Relaxed structures from a DFT study of these cases:
- WOCl4 adsorbed on amorphous Si3N4 with 4.3 NH2 and 4.3 NH per nm²
- the reaction N-H* + WOCl4 → N-WCl4(OH)* on amorphous Si3N4 with 4.3 NH2 and 4.3 NH per nm²
- the reaction N-H* + WOCl4 → N-WOCl3* + HCl on amorphous Si3N4 with 4.3 NH2 and 4.3 NH per nm²

They can include metastable forms and reference structures, such as a clean host or a free molecule. Learned potentials proposed many of the starting structures, and made any amorphous part.

A slab (Cl3H27N46OSi31W), relaxed in r2SCAN+rVV10 with the first 39 atoms held:
109
Lattice="10.7284 0 0 0.5929 10.8538 0 0 0 27.5" pbc="T T F"
H 2.188 4.547 6
H 5.754 2.33 6.18
H 10.494 4.26 6.169
H 3.997 7.335 6.398
H 6.981 8.052 6.418
H 3.483 2.948 6.589
H 6.258 10.457 6.727
H 5.228 4.858 6.786
Si 1.007 4.578 6.898
H 1.956 8.568 7.009
H 10.335 1.802 7.178
N 3.734 6.919 7.282
Si 5.192 1.868 7.478
N 3.711 2.662 7.536
N 8.811 6.255 7.483
H 2.967 10.382 7.474
N 5.474 0.144 7.553
H 8.732 0.884 7.606
H 11.187 8.916 7.608
N 0.959 6.191 7.706
Si 7.428 7.49 7.714
N 8.138 0.096 7.828
Si 4.791 5.75 7.882
Si 2.231 7.385 7.867
N 10.335 8.554 8.019
N 1.193 3.546 8.275
Si 10.277 6.88 8.401
N 3.258 10.443 8.433
Si 10.619 2.415 8.501
N 6.178 6.616 8.522
Si 6.696 0.455 8.708
N 6.376 2.136 8.839
Si 2.89 3.427 8.774
Si 9.291 9.658 8.783
Si 8.696 4.95 8.914
N 7.897 8.588 8.904
N 9.094 3.269 8.985
N 3.942 4.813 9.137
N 2.371 7.853 9.543
Si 2.262 0.792 9.619
N 0.54 1.143 9.567
Si 3.486 9.26 9.627
Si 7.493 3.029 9.845
N 9.805 5.958 9.792
N 7.272 4.741 9.886
N 3.095 2.246 9.979
N 4.976 8.628 10.002
Si 6.636 8.917 10.039
Si 6.422 6.198 10.219
N 7.095 10.533 10.34
N 9.64 10.526 10.317
Si 3.917 5.09 10.821
N 3.408 10.548 10.821
Si 10.509 0.297 10.897
Si 1.966 7.046 11.08
N 7.017 7.596 11.108
N 2.281 5.336 11.234
N 5.005 6.279 11.244
N 7.781 2.46 11.466
Si 10.028 5.732 11.46
Si 8.407 10.358 11.509
Si 3.657 2.437 11.607
N 4.629 3.786 11.594
Si 4.712 7.937 11.62
N 0.952 9.693 11.606
N 11.108 7.063 11.741
N 10.535 4.121 11.877
N 3.021 7.975 12.133
N 4.734 1.26 12.245
N 10.459 1.351 12.284
Si 9.422 2.783 12.31
Si 10.596 8.579 12.316
N 8.945 8.87 12.343
Si 4.37 10.704 12.282
Si 1.495 4.256 12.404
N 2.214 2.665 12.524
H 5.066 4.01 12.484
N 8.689 6.013 12.484
Si 6.442 1.779 12.563
Si 7.902 7.51 12.56
N 5.235 9.27 12.606
Si 2.169 9.36 12.775
N 7.369 0.384 12.905
Si 1.256 1.417 13.227
H 8.668 5.413 13.302
N 2.902 10.813 13.328
H 5.76 9.1 13.461
N 6.177 2.88 13.835
H 7.918 10.695 13.757
N 8.985 3.198 13.933
N 1.802 4.983 13.91
N 0.837 8.709 13.868
H 1.749 5.985 14.012
N 7.065 7.686 14.051
H 6.914 3.468 14.192
H 9.809 3.5 14.443
H 6.504 6.913 14.385
H 8.571 2.443 14.468
H 5.389 2.768 14.452
N 0.819 1.972 14.791
H 1.492 4.533 14.759
H 7.649 8.029 14.808
H 10.804 1.463 15.253
H 1.602 2.001 15.435
W 11.01 8.505 15.606
O 9.385 9.056 15.566
Cl 10.127 6.337 15.703
Cl 2.155 7.454 16.623
Cl 0.963 10.335 16.824

A slab (H28N46Si31), relaxed in r2SCAN+rVV10 with the first 39 atoms held:
105
Lattice="10.7284 0 0 0.5929 10.8538 0 0 0 27.5" pbc="T T F"
H 2.188 4.547 6
H 5.754 2.33 6.18
H 10.494 4.26 6.169
H 3.997 7.335 6.398
H 6.981 8.052 6.418
H 3.483 2.948 6.589
H 6.258 10.457 6.727
H 5.228 4.858 6.786
Si 1.007 4.578 6.898
H 1.956 8.568 7.009
H 10.335 1.802 7.178
N 3.734 6.919 7.282
Si 5.192 1.868 7.478
N 3.711 2.662 7.536
N 8.811 6.255 7.483
H 2.967 10.382 7.474
N 5.474 0.144 7.553
H 8.732 0.884 7.606
H 11.187 8.916 7.608
N 0.959 6.191 7.706
Si 7.428 7.49 7.714
N 8.138 0.096 7.828
Si 4.791 5.75 7.882
Si 2.231 7.385 7.867
N 10.335 8.554 8.019
N 1.193 3.546 8.276
Si 10.277 6.88 8.401
N 3.258 10.443 8.433
Si 10.619 2.415 8.501
N 6.178 6.616 8.522
Si 6.696 0.455 8.708
N 6.376 2.136 8.84
Si 2.89 3.427 8.774
Si 9.291 9.658 8.783
Si 8.696 4.95 8.914
N 7.897 8.588 8.904
N 9.094 3.269 8.985
N 3.942 4.813 9.137
N 2.371 7.853 9.543
Si 2.262 0.796 9.616
N 0.541 1.135 9.557
Si 3.484 9.262 9.63
Si 7.498 3.028 9.839
N 9.796 5.968 9.782
N 7.276 4.741 9.896
N 3.08 2.261 9.997
N 4.979 8.627 9.999
Si 6.638 8.919 10.039
Si 6.423 6.199 10.215
N 7.104 10.531 10.345
N 9.649 10.519 10.316
Si 3.923 5.091 10.826
N 3.424 10.561 10.811
Si 10.532 0.266 10.9
Si 1.964 7.063 11.103
N 7.033 7.59 11.099
N 5.012 6.282 11.248
N 2.298 5.337 11.283
Si 10.029 5.746 11.438
N 7.794 2.456 11.458
Si 8.428 10.337 11.509
Si 3.653 2.448 11.624
N 4.639 3.788 11.6
Si 4.702 7.944 11.614
N 0.964 9.675 11.613
N 10.509 4.113 11.789
N 11.107 7.047 11.755
N 3.035 7.986 12.144
N 4.739 1.269 12.251
N 10.5 1.358 12.264
Si 9.446 2.758 12.272
Si 4.374 10.706 12.269
Si 1.427 4.236 12.366
Si 10.637 8.57 12.423
N 8.959 8.859 12.373
Si 6.457 1.772 12.544
H 5.112 4.004 12.474
N 8.734 6.03 12.521
Si 7.916 7.512 12.543
N 2.218 2.701 12.576
N 5.26 9.277 12.587
Si 2.141 9.357 12.842
N 7.39 0.385 12.897
H 8.512 5.303 13.188
Si 1.279 1.389 13.266
N 2.94 10.816 13.327
H 5.762 9.118 13.453
H 7.898 10.684 13.736
N 6.228 2.894 13.821
N 9.086 3.186 13.923
N 0.861 8.791 13.873
N 1.301 4.844 13.996
N 7.029 7.63 14.034
H 0.945 5.791 14.054
H 7.062 3.317 14.212
H 6.403 6.863 14.249
H 9.849 3.742 14.299
H 8.976 2.379 14.528
H 5.517 2.685 14.505
H 2.166 4.799 14.521
H 0.965 8.125 14.624
H 7.617 7.795 14.841
N 0.857 1.664 14.907
H 0.774 2.625 15.209
H 1.423 1.14 15.557

A slab (Cl3H27N46OSi31W), relaxed in r2SCAN+rVV10 with the first 39 atoms held:
109
Lattice="10.7284 0 0 0.5929 10.8538 0 0 0 27.5" pbc="T T F"
H 2.188 4.547 6
H 5.754 2.33 6.18
H 10.494 4.261 6.169
H 3.997 7.335 6.398
H 6.981 8.052 6.417
H 3.483 2.948 6.589
H 6.258 10.457 6.727
H 5.228 4.859 6.786
Si 1.007 4.577 6.898
H 1.956 8.568 7.009
H 10.335 1.802 7.178
N 3.734 6.919 7.282
Si 5.192 1.868 7.478
N 3.711 2.662 7.536
N 8.811 6.255 7.483
H 2.967 10.382 7.474
N 5.474 0.144 7.553
H 8.732 0.884 7.605
H 11.187 8.916 7.608
N 0.959 6.191 7.706
Si 7.428 7.49 7.714
N 8.138 0.096 7.828
Si 4.791 5.75 7.882
Si 2.231 7.385 7.867
N 10.335 8.554 8.019
N 1.193 3.546 8.275
Si 10.277 6.88 8.401
N 3.258 10.443 8.433
Si 10.619 2.415 8.501
N 6.178 6.616 8.522
Si 6.697 0.455 8.707
N 6.376 2.136 8.839
Si 2.889 3.427 8.774
Si 9.291 9.658 8.783
Si 8.696 4.95 8.914
N 7.897 8.588 8.904
N 9.094 3.269 8.985
N 3.942 4.813 9.137
N 2.371 7.853 9.543
Si 2.26 0.793 9.617
N 0.54 1.138 9.558
Si 3.488 9.261 9.63
Si 7.494 3.031 9.841
N 9.806 5.956 9.786
N 7.276 4.744 9.894
N 3.067 2.266 10.004
N 4.98 8.623 10.001
Si 6.64 8.916 10.043
Si 6.427 6.204 10.218
N 7.101 10.531 10.342
N 9.643 10.523 10.315
Si 3.936 5.095 10.82
N 3.432 10.56 10.804
Si 10.526 0.267 10.896
Si 1.963 7.086 11.105
N 7.042 7.588 11.1
N 5.014 6.288 11.25
N 2.313 5.352 11.29
Si 10.031 5.763 11.449
N 7.786 2.468 11.463
Si 8.421 10.336 11.51
Si 3.667 2.453 11.619
N 4.665 3.786 11.579
Si 4.696 7.949 11.621
N 0.969 9.682 11.601
N 11.107 7.065 11.75
N 10.525 4.126 11.845
N 3.03 8 12.146
N 4.739 1.268 12.239
N 10.493 1.369 12.259
Si 9.419 2.765 12.289
Si 1.452 4.251 12.333
Si 4.376 10.707 12.263
Si 10.633 8.588 12.426
N 8.955 8.863 12.37
H 5.041 4.055 12.481
N 8.739 6.034 12.531
Si 6.446 1.775 12.554
N 2.241 2.732 12.602
Si 7.912 7.513 12.557
N 5.262 9.281 12.587
N 7.383 0.389 12.892
Si 2.135 9.378 12.853
Si 1.272 1.412 13.236
H 8.569 5.308 13.222
N 2.941 10.848 13.307
H 5.756 9.124 13.461
H 7.889 10.694 13.735
N 6.203 2.802 13.894
N 9 3.22 13.908
N 1.374 5.062 13.947
N 0.841 8.839 13.871
N 7.017 7.637 14.034
H 6.804 3.575 14.128
H 0.44 5.362 14.219
H 6.306 6.939 14.224
H 5.292 2.864 14.32
O 3.962 4.978 14.277
H 8.414 2.554 14.4
H 9.852 3.299 14.46
H 0.895 8.239 14.682
N 0.747 1.843 14.816
H 7.586 7.748 14.864
H 10.751 1.235 15.182
W 2.66 5.484 15.256
H 1.487 1.901 15.505
Cl 3.577 7.563 15.565
Cl 0.766 6.379 16.509
Cl 2.895 3.872 16.828

A slab (Cl3H27N46OSi31W), relaxed in r2SCAN+rVV10 with the first 39 atoms held:
109
Lattice="10.7284 0 0 0.5929 10.8538 0 0 0 27.5" pbc="T T F"
H 2.188 4.547 6
H 5.754 2.33 6.18
H 10.494 4.26 6.169
H 3.997 7.335 6.398
H 6.981 8.052 6.418
H 3.483 2.948 6.589
H 6.258 10.457 6.727
H 5.228 4.858 6.786
Si 1.007 4.578 6.898
H 1.956 8.568 7.009
H 10.335 1.802 7.178
N 3.734 6.919 7.282
Si 5.192 1.868 7.478
N 3.711 2.662 7.536
N 8.811 6.255 7.483
H 2.967 10.382 7.474
N 5.474 0.144 7.553
H 8.732 0.884 7.606
H 11.187 8.916 7.608
N 0.959 6.191 7.706
Si 7.428 7.49 7.714
N 8.138 0.096 7.828
Si 4.791 5.75 7.882
Si 2.231 7.385 7.867
N 10.335 8.554 8.019
N 1.193 3.546 8.275
Si 10.277 6.88 8.401
N 3.258 10.443 8.433
Si 10.619 2.415 8.501
N 6.178 6.616 8.522
Si 6.696 0.455 8.708
N 6.376 2.136 8.839
Si 2.89 3.427 8.774
Si 9.291 9.658 8.783
Si 8.696 4.95 8.914
N 7.897 8.588 8.904
N 9.094 3.269 8.985
N 3.942 4.813 9.137
N 2.371 7.853 9.543
Si 2.262 0.795 9.617
N 0.542 1.139 9.56
Si 3.49 9.263 9.631
Si 7.493 3.03 9.844
N 9.803 5.964 9.79
N 7.276 4.744 9.894
N 3.068 2.269 10.007
N 4.981 8.625 10.002
Si 6.639 8.918 10.044
Si 6.426 6.205 10.219
N 7.102 10.532 10.341
N 9.645 10.528 10.309
Si 3.93 5.095 10.819
N 3.429 10.56 10.806
Si 10.526 0.268 10.896
Si 1.964 7.081 11.094
N 7.033 7.594 11.111
N 5.009 6.288 11.235
N 2.295 5.343 11.254
N 7.779 2.462 11.464
Si 10.016 5.758 11.453
Si 8.425 10.345 11.506
Si 3.659 2.448 11.628
N 4.637 3.794 11.606
Si 4.701 7.943 11.624
N 0.968 9.676 11.603
N 10.515 4.121 11.837
N 0.387 7.047 11.78
N 3.028 7.995 12.136
N 4.736 1.266 12.24
N 10.479 1.362 12.26
Si 9.41 2.762 12.296
Si 1.446 4.225 12.304
Si 4.375 10.704 12.268
Si 10.636 8.587 12.426
N 8.967 8.868 12.351
H 5.045 4.053 12.499
N 8.717 6.033 12.523
Si 6.442 1.774 12.561
N 2.223 2.715 12.601
Si 7.917 7.526 12.562
N 5.252 9.276 12.596
Si 2.146 9.374 12.844
N 7.379 0.386 12.894
Si 1.254 1.399 13.248
H 8.588 5.333 13.249
N 2.938 10.842 13.307
H 5.783 9.128 13.45
H 1.126 6.09 13.615
H 7.874 10.682 13.73
N 1.489 5.148 13.848
N 6.185 2.812 13.886
N 8.983 3.244 13.9
N 0.856 8.826 13.871
N 7.094 7.732 14.064
H 6.807 3.554 14.16
H 8.45 2.566 14.433
H 5.305 2.818 14.377
H 9.814 3.454 14.447
H 6.42 7.043 14.375
Cl 4.381 5.754 14.608
H 0.909 8.3 14.73
N 0.71 1.815 14.813
H 7.703 7.963 14.838
H 10.654 1.273 15.149
H 1.417 1.874 15.533
W 2.289 5.124 15.537
O 2.837 3.569 15.894
Cl 10.967 5.005 16.634
Cl 2.69 6.914 16.957
